Relaxed structures from a DFT study of the reaction CH3* + H* → CH4(g) (recombinative desorption) at two top atoms that surface each other across a trough (Ga-CH3 and As-H) on otherwise clean GaAs(110)

They can include metastable forms and reference structures, such as a clean host or a free molecule. Learned potentials proposed many of the starting structures, and made any amorphous part.

A slab (As30CGa30H16), relaxed in r2SCAN+rVV10 with the first 24 atoms held:
77
Lattice="11.9806 0 0 0 11.2954 0 0 0 25" pbc="T T F"
H 0 0.529 6.033
H 3.994 0.529 6.033
H 7.987 0.529 6.033
H 1.997 3.73 6
H 5.99 3.73 6
H 9.984 3.73 6
H 0 6.176 6.033
H 3.994 6.176 6.033
H 7.987 6.176 6.033
H 1.997 9.378 6
H 5.99 9.378 6
H 9.984 9.378 6
As 0 1.412 7.282
As 3.994 1.412 7.282
As 7.987 1.412 7.282
Ga 1.997 2.824 7.282
Ga 5.99 2.824 7.282
Ga 9.984 2.824 7.282
As 0 7.06 7.282
As 3.994 7.06 7.282
As 7.987 7.06 7.282
Ga 1.997 8.472 7.282
Ga 5.99 8.472 7.282
Ga 9.984 8.472 7.282
Ga 0.001 5.563 9.237
Ga 4.003 5.557 9.22
Ga 7.978 5.565 9.237
Ga 7.993 11.229 9.246
Ga 11.977 11.226 9.245
As 5.991 4.143 9.307
As 1.998 4.155 9.3
As 9.981 4.163 9.294
As 1.995 9.815 9.286
As 5.993 9.818 9.286
As 9.984 9.805 9.293
Ga 3.993 11.231 9.25
As 3.997 6.97 11.226
Ga 1.983 8.366 11.231
Ga 6.005 8.381 11.238
As 3.998 1.318 11.276
As 7.994 1.332 11.26
As 11.971 1.331 11.262
Ga 1.998 2.735 11.278
Ga 5.996 2.746 11.308
Ga 9.979 2.763 11.276
As 11.974 6.947 11.267
As 7.988 6.951 11.27
Ga 9.98 8.379 11.258
Ga 4.043 5.476 13.175
As 9.966 9.834 13.231
As 1.995 9.855 13.185
As 6.007 9.873 13.196
As 1.997 4.141 13.303
As 6.006 4.071 13.346
As 9.971 4.163 13.306
Ga 0 5.566 13.323
Ga 7.942 5.559 13.32
Ga 11.961 11.255 13.316
Ga 7.992 0.024 13.355
Ga 4.001 11.293 13.375
Ga 9.994 8.03 14.81
Ga 1.79 8.118 14.791
Ga 6.221 8.133 14.802
Ga 2.025 2.267 14.869
Ga 9.943 2.295 14.873
As 4.007 7.1 15.092
Ga 5.97 2.634 15.398
As 4.009 1.105 15.51
As 7.952 1.137 15.503
As 11.969 1.122 15.481
As 8.041 6.793 15.512
As 11.95 6.783 15.516
H 4.009 6.178 16.283
H 6.488 4.681 16.907
C 5.864 3.791 17
H 4.828 4.096 17.165
H 6.193 3.225 17.874
